Relaxed structures from a DFT study of C substituting for Si at the (113) twin boundary in C54 TiSi2

They can include metastable forms and reference structures, such as a clean host or a free molecule. Learned potentials proposed many of the starting structures, and made any amorphous part.

A periodic cell (CSi63Ti32), relaxed in r2SCAN:
96
Lattice="9.5577 0 0 4.7789 8.228 8.5215 4.7789 -8.228 8.5215" pbc="T T T"
Ti 1.308 -1.325 2.275
Ti 6.08 -1.325 2.275
Si 3.686 -0.003 2.292
Si 8.473 0.007 2.278
Si 1.313 1.449 2.292
Si 6.083 1.449 2.286
Ti 7.264 -3.383 4.407
Ti 12.028 -3.353 4.421
Si 4.892 -2.045 4.416
Si 9.667 -2.045 4.414
Si 7.273 -0.605 4.401
Ti 4.885 0.731 4.411
Ti 9.662 0.736 4.418
Si 2.497 2.058 4.416
Si 7.273 2.065 4.425
Si 4.878 3.501 4.429
Si 9.678 3.52 4.433
Si 12.026 -0.641 4.45
Si 3.832 -4.173 6.386
Ti 6.097 -5.431 6.543
Si 8.521 -4.046 6.534
Si 6.09 -2.659 6.544
Ti 8.431 -1.312 6.535
Si 10.845 -0.058 6.537
Si 6.068 0.006 6.538
Si 3.689 1.429 6.538
Si 8.474 1.452 6.55
Ti 6.079 2.778 6.547
Ti 10.863 2.76 6.55
Si 3.689 4.12 6.544
Si 6.085 5.568 6.55
Si 10.869 5.568 6.548
Ti 10.893 -5.377 6.575
Ti 3.69 -1.397 6.56
Si 8.48 4.122 6.551
C 12.052 -3.423 7.542
Ti 9.735 -3.374 8.645
Si 9.674 -0.65 8.647
Ti 7.286 -7.491 8.674
Ti 12.064 -7.481 8.665
Si 4.9 -6.166 8.688
Si 9.653 -6.158 8.675
Si 7.294 -4.71 8.672
Ti 14.407 -3.395 8.669
Si 7.278 -2.059 8.677
Si 4.894 -0.621 8.67
Ti 7.276 0.715 8.671
Ti 12.055 0.716 8.661
Si 9.67 2.047 8.675
Si 4.882 2.057 8.673
Si 7.281 3.504 8.67
Si 12.069 3.5 8.666
Ti 4.889 4.845 8.672
Ti 9.67 4.852 8.676
Si 7.283 6.18 8.674
Si 12.064 6.18 8.673
Si 4.893 7.625 8.67
Si 9.67 7.635 8.675
Si 11.98 -4.853 8.842
Si 12.095 -1.943 8.767
Ti 8.471 -5.449 10.814
Ti 13.271 -5.447 10.844
Si 6.09 -4.111 10.799
Si 10.844 -4.073 10.838
Si 8.485 -2.669 10.787
Si 13.254 -2.679 10.826
Ti 6.087 -1.333 10.805
Ti 10.859 -1.33 10.818
Si 8.481 0 10.802
Si 13.26 0.012 10.803
Si 10.874 1.449 10.805
Si 6.088 1.454 10.804
Ti 8.473 2.773 10.79
Ti 13.268 2.793 10.815
Si 6.096 4.124 10.798
Si 10.893 4.136 10.769
Si 8.474 5.561 10.815
Si 13.271 5.583 10.819
Si 9.739 3.482 12.843
Ti 7.283 -3.375 12.932
Si 9.667 -2.054 12.94
Si 14.457 -2.044 12.942
Si 7.281 -0.594 12.933
Si 12.062 -0.595 12.938
Ti 9.668 0.74 12.938
Ti 14.453 0.737 12.934
Si 7.272 2.077 12.94
Si 12.073 2.057 12.934
Ti 12.062 -3.381 12.954
Si 14.466 3.556 12.963
Ti 8.475 -1.326 15.064
Ti 13.256 -1.32 15.067
Si 10.869 0.011 15.065
Si 15.646 0.016 15.063
Si 8.483 1.472 15.073
Si 13.271 1.47 15.065

A periodic cell (CSi63Ti32), relaxed in r2SCAN:
96
Lattice="9.5577 0 0 4.7789 8.228 8.5215 4.7789 -8.228 8.5215" pbc="T T T"
Ti 6.062 -1.212 2.422
Ti 10.846 -1.208 2.414
Si 3.69 0.128 2.409
Si 8.458 0.131 2.429
Si 6.068 1.577 2.418
Si 10.848 1.566 2.422
Ti 7.248 -3.254 4.546
Si 9.615 -1.944 4.503
Si 12.061 -0.425 4.527
Ti 4.879 0.855 4.548
Si 12.039 2.182 4.55
Si 4.874 3.629 4.543
Si 4.862 -1.926 4.553
Si 7.264 -0.488 4.566
Ti 9.664 0.836 4.562
Si 7.267 2.178 4.551
Si 9.655 3.627 4.553
Ti 11.979 -3.197 4.674
Ti 6.065 -5.324 6.679
Ti 10.846 -5.246 6.687
Si 8.413 -4.019 6.668
Si 13.265 -4.008 6.702
Si 6.067 -2.543 6.681
Ti 8.507 -1.271 6.683
Ti 13.195 -1.262 6.665
Si 10.848 -0.14 6.67
Si 6.067 0.129 6.682
Si 8.469 1.548 6.684
Si 13.221 1.548 6.676
Ti 6.066 2.896 6.677
Ti 10.845 2.901 6.68
Si 8.457 4.233 6.678
Si 13.234 4.233 6.675
Si 6.064 5.686 6.674
Si 10.842 5.69 6.676
C 10.983 -2.319 6.934
Ti 9.707 -3.205 8.694
Si 11.982 -1.974 8.718
Ti 7.265 -7.377 8.81
Ti 12.039 -7.377 8.812
Si 9.659 -6.029 8.799
Si 14.432 -6.041 8.815
Si 7.257 -4.602 8.812
Si 12.063 -4.614 8.833
Ti 14.43 -3.252 8.816
Si 7.269 -1.925 8.799
Si 14.41 -0.488 8.792
Si 9.625 -0.419 8.834
Ti 12.025 0.842 8.797
Ti 7.252 0.856 8.813
Si 9.648 2.187 8.808
Si 14.418 2.177 8.806
Si 7.255 3.629 8.816
Si 12.035 3.629 8.807
Ti 9.644 4.969 8.816
Ti 14.43 4.966 8.81
Si 7.261 6.297 8.812
Si 12.035 6.298 8.806
Si 9.652 7.748 8.809
Si 14.425 7.74 8.811
Ti 8.458 -5.328 10.933
Ti 13.239 -5.326 10.948
Si 10.836 -3.983 10.914
Si 15.627 -3.984 10.939
Si 8.468 -2.551 10.909
Si 13.227 -2.534 10.932
Ti 10.847 -1.215 10.918
Ti 15.622 -1.212 10.924
Si 8.446 0.124 10.949
Si 13.225 0.125 10.928
Si 10.841 1.568 10.941
Si 15.618 1.581 10.942
Ti 8.448 2.9 10.947
Ti 13.232 2.91 10.942
Si 10.84 4.241 10.939
Si 13.229 5.687 10.932
Si 15.634 4.251 10.962
Si 8.433 5.673 10.975
Ti 12.038 -3.26 13.063
Ti 16.824 -3.26 13.064
Si 9.651 -1.926 13.057
Si 14.424 -1.933 13.06
Si 12.032 -0.485 13.065
Si 16.807 -0.478 13.068
Ti 9.64 0.859 13.073
Ti 14.422 0.852 13.065
Si 12.033 2.188 13.066
Si 16.8 2.202 13.084
Si 9.639 3.638 13.075
Si 14.418 3.657 13.078
Ti 13.233 -1.21 15.197
Ti 18.01 -1.211 15.196
Si 10.844 0.128 15.199
Si 15.621 0.138 15.199
Si 13.238 1.574 15.197
Si 18.008 1.571 15.207

A periodic cell (CSi63Ti32), relaxed in r2SCAN:
96
Lattice="9.5577 0 0 4.7789 8.228 8.5215 4.7789 -8.228 8.5215" pbc="T T T"
Ti 5.94 -1.955 2.111
Ti 10.714 -1.957 2.117
Si 3.56 -0.617 2.088
Si 8.339 -0.617 2.11
Si 5.943 0.838 2.096
Si 10.72 0.825 2.098
Ti 7.132 -3.995 4.225
Si 4.738 -2.668 4.238
Si 2.378 -1.162 4.205
Si 7.151 -1.23 4.246
Ti 4.753 0.114 4.227
Ti 9.537 0.1 4.243
Si 7.144 1.435 4.229
Si 11.914 1.445 4.228
Si 4.748 2.887 4.223
Si 9.526 2.887 4.231
Ti 11.855 -3.947 4.346
Si 9.58 -2.715 4.318
C 10.575 -3.066 6.103
Ti 10.717 -5.987 6.349
Si 8.3 -4.75 6.336
Ti 5.939 -6.066 6.356
Si 3.594 -4.761 6.37
Si 5.937 -3.285 6.358
Ti 8.367 -2.004 6.37
Ti 13.056 -2.013 6.352
Si 10.715 -0.881 6.367
Si 5.939 -0.613 6.355
Si 8.34 0.807 6.363
Si 13.092 0.805 6.354
Ti 5.938 2.154 6.358
Ti 10.717 2.158 6.356
Si 8.331 3.492 6.362
Si 13.108 3.49 6.359
Si 5.94 4.944 6.365
Si 10.72 4.949 6.362
Ti 9.584 -3.939 8.366
Ti 7.144 -8.11 8.488
Ti 11.919 -8.118 8.496
Si 9.542 -6.766 8.474
Si 14.308 -6.781 8.491
Si 7.143 -5.332 8.485
Si 11.922 -5.312 8.482
Ti 14.315 -3.995 8.495
Si 7.144 -2.667 8.484
Si 11.95 -2.686 8.535
Si 9.499 -1.165 8.512
Si 14.297 -1.23 8.472
Ti 7.125 0.114 8.492
Ti 11.898 0.094 8.478
Si 9.523 1.441 8.487
Si 14.295 1.437 8.486
Si 7.129 2.887 8.496
Si 11.905 2.886 8.485
Ti 9.518 4.227 8.498
Ti 14.303 4.226 8.499
Si 7.134 5.56 8.501
Si 11.918 5.553 8.498
Si 9.532 7.009 8.492
Si 14.307 7.002 8.495
Ti 8.334 -6.07 10.611
Ti 13.108 -6.06 10.615
Si 10.709 -4.719 10.596
Si 15.503 -4.729 10.62
Si 8.349 -3.296 10.585
Si 13.112 -3.283 10.628
Ti 15.5 -1.953 10.613
Ti 10.715 -1.949 10.621
Si 8.316 -0.615 10.628
Si 13.106 -0.611 10.607
Si 10.713 0.823 10.617
Si 15.492 0.836 10.621
Ti 8.325 2.158 10.624
Ti 13.101 2.16 10.609
Si 10.716 3.501 10.619
Si 15.507 3.503 10.645
Si 13.113 4.952 10.628
Si 8.314 4.936 10.651
Ti 16.698 -4.002 12.745
Si 9.524 -2.673 12.745
Si 11.914 -1.229 12.748
Ti 14.302 0.109 12.749
Si 11.909 1.444 12.743
Si 9.524 2.883 12.748
Si 14.276 2.871 12.727
Ti 11.912 -4.004 12.752
Si 14.307 -2.672 12.752
Si 16.687 -1.222 12.751
Ti 9.519 0.109 12.751
Si 16.683 1.457 12.759
Ti 13.11 -1.952 14.882
Ti 17.887 -1.952 14.881
Si 10.72 -0.614 14.881
Si 15.501 -0.604 14.881
Si 13.112 0.83 14.875
Si 17.882 0.832 14.885

A periodic cell (CSi63Ti32), relaxed in r2SCAN:
96
Lattice="9.5577 0 0 4.7789 8.228 8.5215 4.7789 -8.228 8.5215" pbc="T T T"
Ti 10.697 -1.342 2.509
Si 3.548 0.013 2.537
Si 8.297 -0.009 2.535
Si 5.919 1.446 2.546
Si 10.702 1.439 2.534
Ti 5.917 -1.348 2.553
Si 9.488 -2.081 4.612
Si 11.925 -0.669 4.621
Ti 9.489 0.732 4.635
Ti 7.111 -3.404 4.678
Ti 11.876 -3.385 4.666
Si 4.726 -2.063 4.688
Si 7.13 -0.632 4.694
Ti 4.735 0.71 4.679
Si 7.109 2.049 4.67
Si 11.896 2.058 4.669
Si 4.721 3.491 4.682
Si 9.507 3.501 4.674
Si 10.798 0.059 6.59
Ti 10.7 -5.498 6.804
Ti 5.922 -5.43 6.811
Si 8.383 -4.091 6.798
Si 13.023 -4.08 6.806
Si 5.93 -2.676 6.807
Ti 8.41 -1.363 6.828
Ti 13.068 -1.338 6.818
Si 5.921 -0.013 6.815
Si 8.32 1.433 6.795
Si 13.093 1.426 6.807
Ti 5.918 2.759 6.809
Ti 10.697 2.752 6.808
Si 8.312 4.097 6.811
Si 13.085 4.094 6.813
Si 5.923 5.544 6.821
Si 10.705 5.54 6.823
C 10.638 -1.366 7.786
Ti 7.116 -7.514 8.944
Ti 11.89 -7.5 8.929
Si 9.504 -6.164 8.94
Si 14.286 -6.168 8.932
Si 7.144 -4.728 8.929
Si 11.866 -4.705 8.922
Ti 14.276 -3.388 8.938
Ti 9.553 -3.294 8.914
Si 7.128 -2.069 8.94
Si 14.271 -0.62 8.946
Ti 11.853 0.643 8.917
Ti 7.135 0.704 8.939
Si 9.506 2.017 8.93
Si 14.267 2.041 8.938
Si 7.111 3.483 8.935
Si 11.891 3.471 8.942
Ti 9.505 4.821 8.943
Ti 14.278 4.825 8.935
Si 7.12 6.16 8.938
Si 11.885 6.16 8.943
Si 9.508 7.604 8.944
Si 14.276 7.614 8.934
Si 11.921 -2.148 9.031
Si 9.433 -0.572 9.124
Ti 8.316 -5.451 11.068
Ti 13.084 -5.445 11.059
Si 10.687 -4.116 11.074
Si 15.492 -4.122 11.067
Si 8.319 -2.67 11.078
Si 13.14 -2.671 11.135
Ti 15.482 -1.343 11.072
Si 13.083 -0.017 11.077
Si 10.707 1.431 11.08
Si 15.472 1.443 11.074
Ti 8.311 2.762 11.064
Ti 13.092 2.772 11.084
Si 10.698 4.095 11.071
Si 15.48 4.107 11.053
Si 8.31 5.545 11.072
Si 13.086 5.553 11.068
Ti 10.709 -1.347 11.168
Si 8.244 0.014 11.168
Ti 11.891 -3.393 13.215
Ti 16.671 -3.405 13.21
Si 9.491 -2.07 13.234
Si 14.303 -2.06 13.226
Si 11.908 -0.609 13.238
Si 16.649 -0.64 13.239
Ti 9.514 0.714 13.22
Ti 14.287 0.727 13.213
Si 16.675 2.049 13.196
Si 11.9 2.053 13.211
Si 9.489 3.494 13.204
Si 14.309 3.534 13.222
Ti 13.092 -1.35 15.344
Ti 17.862 -1.353 15.347
Si 10.699 -0.001 15.344
Si 15.468 -0.019 15.343
Si 13.09 1.45 15.338
Si 17.87 1.447 15.33

A periodic cell (CSi95Ti48), relaxed in r2SCAN with the first 20 atoms held:
144
Lattice="9.5151 0 0 3.6002 7.5218 0 0 0 28.5201" pbc="T T T"
Si 4.846 6.03 0.62
Si 9.604 6.03 0.62
Si 2.332 2.714 0.798
Si 7.089 2.714 0.798
Si 7.17 7.119 0.988
Si 11.927 7.119 0.988
Ti 4.736 3.611 1.325
Ti 9.494 3.611 1.325
Ti 1.089 0.76 1.959
Ti 5.847 0.76 1.959
Si 5.851 3.106 26.731
Si 10.609 3.106 26.731
Si 4.641 5.986 26.879
Si 9.398 5.986 26.879
Ti 3.598 1.864 27.319
Ti 8.355 1.864 27.319
Si 1.187 0.91 28.019
Si 5.945 0.91 28.019
Ti 2.397 4.916 28.019
Ti 7.155 4.916 28.019
Si 2.341 4.872 2.139
Si 7.097 4.873 2.138
Si 3.516 1.916 2.778
Si 8.274 1.917 2.776
Si 4.78 5.938 3.024
Si 9.536 5.938 3.022
Si 5.908 3.098 3.528
Si 10.666 3.099 3.529
Ti 7.123 7.075 3.677
Ti 11.882 7.077 3.677
Ti 3.507 4.196 4.33
Ti 8.264 4.196 4.328
Si 1.109 0.749 4.51
Si 5.862 0.75 4.508
Si 10.66 5.365 5.144
Si 5.899 5.366 5.151
Si 3.546 1.848 5.293
Si 8.308 1.85 5.294
Si 3.562 6.487 5.872
Si 8.316 6.483 5.87
Ti 5.903 3.002 6.078
Ti 10.661 3.003 6.081
Ti 2.306 0.119 6.68
Ti 7.064 0.12 6.671
Si 3.492 4.176 6.872
Si 8.252 4.171 6.873
Si 4.659 1.272 7.466
Si 9.411 1.282 7.478
Si 10.683 5.289 7.634
Si 5.939 5.284 7.651
Si 2.353 2.393 8.248
Si 7.11 2.394 8.238
Ti 8.284 6.44 8.42
Ti 3.527 6.451 8.425
Ti 4.697 3.543 9.015
Ti 9.462 3.55 9.025
Si 2.271 0.103 9.243
Si 7.032 0.091 9.222
Si 2.318 4.679 9.794
Si 7.044 4.703 9.842
Si 4.715 1.181 9.988
Si 9.51 1.194 10.012
Si 4.722 5.831 10.579
Si 9.489 5.819 10.558
Ti 2.32 2.345 10.827
Ti 7.076 2.34 10.813
Ti 7.076 6.967 11.403
Ti 11.844 7.002 11.389
Si 4.813 3.565 11.488
Si 9.401 3.528 11.587
Si 5.811 0.584 12.139
Si 11.711 4.666 12.249
Si 1.055 0.583 12.29
Si 7.187 4.54 12.45
Si 8.354 1.872 13.034
C 3.551 3.491 13.022
Si 3.486 1.539 13.108
Ti 4.599 5.652 13.104
Ti 9.411 5.742 13.085
Ti 5.839 2.768 13.736
Ti 10.764 2.798 13.696
Si 11.805 6.84 13.813
Si 6.924 6.762 13.862
Si 6.074 4.843 15.034
Si 10.822 4.867 15.031
Si 1.242 0.359 15.078
Si 4.825 0.959 15.174
Si 7.317 1.159 15.226
Ti 3.668 3.681 15.46
Ti 8.379 3.68 15.502
Ti 12.136 6.646 16.231
Si 1.303 2.564 16.264
Ti 7.256 6.631 16.311
Si 6.004 2.776 16.46
Si 4.872 5.503 17
Si 9.61 5.553 16.965
Si 8.469 1.509 17.23
Si 3.534 1.581 17.153
Si 2.463 4.363 17.703
Ti 6.005 0.411 17.843
Si 7.277 4.414 17.764
Ti 1.277 0.367 17.856
Ti 9.644 3.295 18.51
Ti 4.845 3.295 18.582
Si 12.013 6.716 18.737
Si 7.276 6.757 18.785
Si 7.244 2.126 19.324
Si 2.484 2.115 19.356
Si 4.82 5.647 19.515
Si 9.585 5.642 19.498
Si 9.562 1.032 20.062
Si 4.805 1.05 20.074
Ti 2.459 4.501 20.279
Ti 7.219 4.499 20.301
Ti 6.043 7.419 20.89
Ti 10.806 7.417 20.87
Si 9.618 3.35 21.078
Si 4.857 3.361 21.114
Si 3.682 6.267 21.67
Si 8.447 6.274 21.668
Si 2.402 2.266 21.865
Si 7.163 2.259 21.856
Si 5.984 5.171 22.429
Si 10.744 5.164 22.416
Ti 4.805 1.111 22.637
Ti 9.562 1.112 22.628
Ti 3.625 4.034 23.25
Ti 8.386 4.03 23.238
Si 6.053 7.487 23.436
Si 10.81 7.482 23.426
Si 6.028 2.874 24.05
Si 10.783 2.871 24.051
Si 3.59 6.407 24.194
Si 8.346 6.404 24.192
Si 3.568 1.782 24.771
Si 8.325 1.778 24.767
Ti 6.008 5.23 24.971
Ti 10.765 5.229 24.966
Ti 1.214 0.683 25.578
Ti 5.973 0.682 25.576
Si 3.626 4.048 25.823
Si 8.385 4.048 25.818
Si 7.163 7.048 26.36
Si 11.92 7.048 26.358

A periodic cell (CSi95Ti48), relaxed in r2SCAN with the first 20 atoms held:
144
Lattice="9.5151 0 0 3.6002 7.5218 0 0 0 28.5201" pbc="T T T"
Si 4.846 6.03 0.62
Si 9.604 6.03 0.62
Si 2.332 2.714 0.798
Si 7.089 2.714 0.798
Si 7.17 7.119 0.988
Si 11.927 7.119 0.988
Ti 4.736 3.611 1.325
Ti 9.494 3.611 1.325
Ti 1.089 0.76 1.959
Ti 5.847 0.76 1.959
Si 5.851 3.106 26.731
Si 10.609 3.106 26.731
Si 4.641 5.986 26.879
Si 9.398 5.986 26.879
Ti 3.598 1.864 27.319
Ti 8.355 1.864 27.319
Si 1.187 0.91 28.019
Si 5.945 0.91 28.019
Ti 2.397 4.916 28.019
Ti 7.155 4.916 28.019
Si 2.343 4.867 2.141
Si 7.099 4.868 2.139
Si 3.517 1.903 2.775
Si 8.275 1.903 2.773
Si 4.785 5.925 3.023
Si 9.542 5.926 3.022
Si 5.917 3.08 3.525
Si 10.673 3.081 3.527
Ti 7.129 7.058 3.678
Ti 11.888 7.059 3.679
Ti 3.515 4.173 4.329
Ti 8.274 4.174 4.324
Si 1.115 0.726 4.508
Si 5.867 0.727 4.508
Si 5.909 5.334 5.147
Si 10.666 5.336 5.145
Si 3.56 1.821 5.292
Si 8.316 1.824 5.29
Si 3.575 6.449 5.87
Si 8.329 6.448 5.867
Ti 5.913 2.967 6.075
Ti 10.676 2.969 6.081
Ti 2.321 0.079 6.666
Ti 7.077 0.081 6.663
Si 3.506 4.132 6.877
Si 8.267 4.132 6.871
Si 4.674 1.23 7.469
Si 9.427 1.233 7.466
Si 5.951 5.235 7.644
Si 10.706 5.245 7.638
Si 2.372 2.337 8.249
Si 7.132 2.344 8.219
Ti 3.549 6.394 8.427
Ti 8.295 6.393 8.419
Ti 4.719 3.483 9.026
Ti 9.487 3.493 9.023
Si 2.29 0.032 9.222
Si 7.045 0.045 9.213
Si 2.336 4.617 9.811
Si 7.08 4.638 9.826
Si 4.717 1.125 10.015
Si 9.551 1.13 9.986
Si 9.529 5.772 10.543
Si 4.77 5.741 10.574
Ti 2.366 2.273 10.826
Ti 7.075 2.288 10.776
Ti 7.128 6.842 11.321
Ti 11.887 6.901 11.342
Si 4.769 3.441 11.538
Si 9.445 3.503 11.59
Si 5.808 0.548 12.187
Si 1.261 0.48 12.283
Si 2.271 4.575 12.29
Si 7.18 4.471 12.425
Si 8.509 1.586 12.658
C 3.637 3.515 13.098
Ti 4.632 5.591 13.109
Ti 9.441 5.71 13.094
Ti 10.797 2.712 13.737
Si 7.017 6.692 13.742
Ti 5.85 2.726 13.782
Si 11.809 6.744 13.766
Si 3.58 1.44 14.615
Si 8.143 1.499 14.909
Si 5.862 0.364 15.048
Si 1.197 0.374 15.11
Si 6.082 4.861 15.072
Si 10.788 4.861 15.062
Ti 3.642 3.834 15.459
Ti 8.402 3.906 15.587
Ti 7.323 6.735 16.216
Ti 12.066 6.761 16.211
Si 10.774 2.644 16.343
Si 6.024 2.658 16.37
Si 4.835 5.604 16.984
Si 9.626 5.622 17.021
Si 3.57 1.613 17.105
Si 8.349 1.586 17.272
Si 2.453 4.429 17.715
Si 7.198 4.447 17.753
Ti 1.242 0.455 17.861
Ti 5.983 0.463 17.879
Ti 4.837 3.343 18.536
Ti 9.604 3.355 18.535
Si 7.241 6.808 18.728
Si 11.999 6.784 18.733
Si 2.479 2.177 19.321
Si 7.195 2.189 19.373
Si 4.802 5.699 19.497
Si 9.555 5.704 19.514
Si 4.774 1.089 20.072
Si 9.545 1.083 20.066
Ti 2.439 4.553 20.273
Ti 7.191 4.562 20.291
Ti 6.025 7.459 20.87
Ti 10.786 7.462 20.876
Si 4.832 3.403 21.087
Si 9.593 3.398 21.084
Si 3.667 6.307 21.663
Si 8.424 6.315 21.669
Si 2.384 2.304 21.846
Si 7.146 2.3 21.867
Si 5.969 5.201 22.424
Si 10.73 5.2 22.417
Ti 4.789 1.148 22.63
Ti 9.548 1.145 22.627
Ti 3.611 4.06 23.243
Ti 8.372 4.061 23.241
Si 6.038 7.515 23.423
Si 10.797 7.511 23.425
Si 10.773 2.893 24.047
Si 6.011 2.897 24.054
Si 3.579 6.431 24.188
Si 8.337 6.431 24.191
Si 3.559 1.797 24.77
Si 8.319 1.795 24.769
Ti 6.001 5.249 24.964
Ti 10.759 5.247 24.962
Ti 1.208 0.694 25.577
Ti 5.966 0.694 25.578
Si 3.618 4.058 25.82
Si 8.376 4.058 25.819
Si 7.159 7.056 26.359
Si 11.917 7.054 26.36

A periodic cell (CSi95Ti48), relaxed in r2SCAN with the first 20 atoms held:
144
Lattice="9.5151 0 0 3.6002 7.5218 0 0 0 28.5201" pbc="T T T"
Si 4.846 6.03 0.62
Si 9.604 6.03 0.62
Si 2.332 2.714 0.798
Si 7.089 2.714 0.798
Si 7.17 7.119 0.988
Si 11.927 7.119 0.988
Ti 4.736 3.611 1.325
Ti 9.494 3.611 1.325
Ti 1.089 0.76 1.959
Ti 5.847 0.76 1.959
Si 5.851 3.106 26.731
Si 10.609 3.106 26.731
Si 4.641 5.986 26.879
Si 9.398 5.986 26.879
Ti 3.598 1.864 27.319
Ti 8.355 1.864 27.319
Si 1.187 0.91 28.019
Si 5.945 0.91 28.019
Ti 2.397 4.916 28.019
Ti 7.155 4.916 28.019
Si 2.353 4.863 2.134
Si 7.112 4.863 2.134
Si 3.525 1.884 2.761
Si 8.283 1.884 2.761
Si 4.802 5.915 3.015
Si 9.562 5.913 3.015
Si 5.939 3.06 3.507
Si 10.695 3.06 3.507
Ti 7.152 7.04 3.673
Ti 11.909 7.04 3.67
Ti 3.545 4.142 4.303
Ti 8.303 4.144 4.303
Si 1.141 0.701 4.494
Si 5.9 0.7 4.496
Si 5.946 5.296 5.123
Si 10.701 5.298 5.126
Si 3.596 1.791 5.269
Si 8.352 1.792 5.267
Si 3.619 6.4 5.836
Si 8.38 6.401 5.842
Ti 5.958 2.927 6.049
Ti 10.717 2.927 6.048
Ti 2.374 0.023 6.623
Ti 7.134 0.022 6.628
Si 3.561 4.084 6.847
Si 8.323 4.085 6.846
Si 4.732 1.163 7.421
Si 9.489 1.165 7.417
Si 6.008 5.183 7.614
Si 10.774 5.183 7.622
Si 2.43 2.277 8.17
Si 7.198 2.274 8.166
Ti 3.606 6.332 8.379
Ti 8.373 6.329 8.397
Ti 4.792 3.411 8.987
Ti 9.549 3.419 8.987
Si 5.963 7.486 9.162
Si 10.727 7.48 9.186
Si 2.392 4.58 9.807
Si 7.159 4.566 9.793
Si 4.839 1.039 9.94
Si 9.58 1.042 9.929
Si 4.848 5.68 10.492
Si 9.614 5.67 10.535
Ti 2.415 2.217 10.702
Ti 7.168 2.214 10.695
Ti 7.177 6.79 11.292
Ti 11.98 6.769 11.331
Si 4.792 3.411 11.55
Si 9.55 3.381 11.554
Si 1.218 0.419 12.091
Si 6.029 0.401 12.133
Si 7.312 4.357 12.376
Si 2.58 4.35 12.486
Si 3.785 1.474 12.624
Si 8.51 1.455 12.607
Ti 4.879 5.593 13.012
Ti 9.649 5.57 13.17
Ti 10.733 2.568 13.704
Si 7.167 6.643 13.726
Ti 5.989 2.576 13.756
Si 12.069 6.386 13.824
C 8.619 6.127 14.835
Si 8.328 1.514 14.862
Si 3.468 1.58 14.877
Si 5.897 4.784 15.126
Si 6.033 0.228 15.238
Si 1.144 0.436 15.239
Ti 3.419 4.078 15.404
Ti 8.332 4.031 15.53
Ti 7.172 6.806 16.235
Si 10.659 2.81 16.282
Ti 11.963 6.843 16.259
Si 5.961 2.644 16.39
Si 4.717 5.644 17.044
Si 9.606 5.675 17.07
Si 3.523 1.639 17.275
Si 8.258 1.658 17.256
Si 2.342 4.529 17.69
Si 7.11 4.501 17.744
Ti 1.159 0.523 17.9
Ti 5.929 0.515 17.952
Ti 9.535 3.403 18.549
Ti 4.775 3.401 18.564
Si 7.184 6.844 18.772
Si 11.93 6.863 18.776
Si 2.371 2.243 19.365
Si 7.139 2.242 19.395
Si 4.745 5.747 19.528
Si 9.487 5.761 19.534
Si 4.712 1.135 20.11
Si 9.48 1.13 20.099
Ti 2.378 4.604 20.28
Ti 7.137 4.604 20.302
Ti 5.962 7.505 20.899
Ti 10.723 7.509 20.91
Si 4.779 3.443 21.105
Si 9.537 3.448 21.098
Si 3.61 6.345 21.687
Si 8.37 6.349 21.692
Si 2.348 2.342 21.872
Si 7.102 2.342 21.885
Si 5.926 5.233 22.437
Si 10.686 5.232 22.432
Ti 4.753 1.177 22.65
Ti 9.512 1.179 22.644
Ti 3.573 4.088 23.259
Ti 8.335 4.09 23.256
Si 2.406 0.016 23.439
Si 7.164 0.016 23.443
Si 5.978 2.917 24.066
Si 10.738 2.917 24.062
Si 3.556 6.453 24.202
Si 8.312 6.454 24.206
Si 3.535 1.813 24.782
Si 8.293 1.811 24.782
Ti 5.987 5.263 24.971
Ti 10.747 5.263 24.97
Ti 1.185 0.707 25.586
Ti 5.944 0.708 25.587
Si 3.606 4.067 25.829
Si 8.364 4.068 25.827
Si 7.146 7.061 26.371
Si 11.904 7.06 26.373
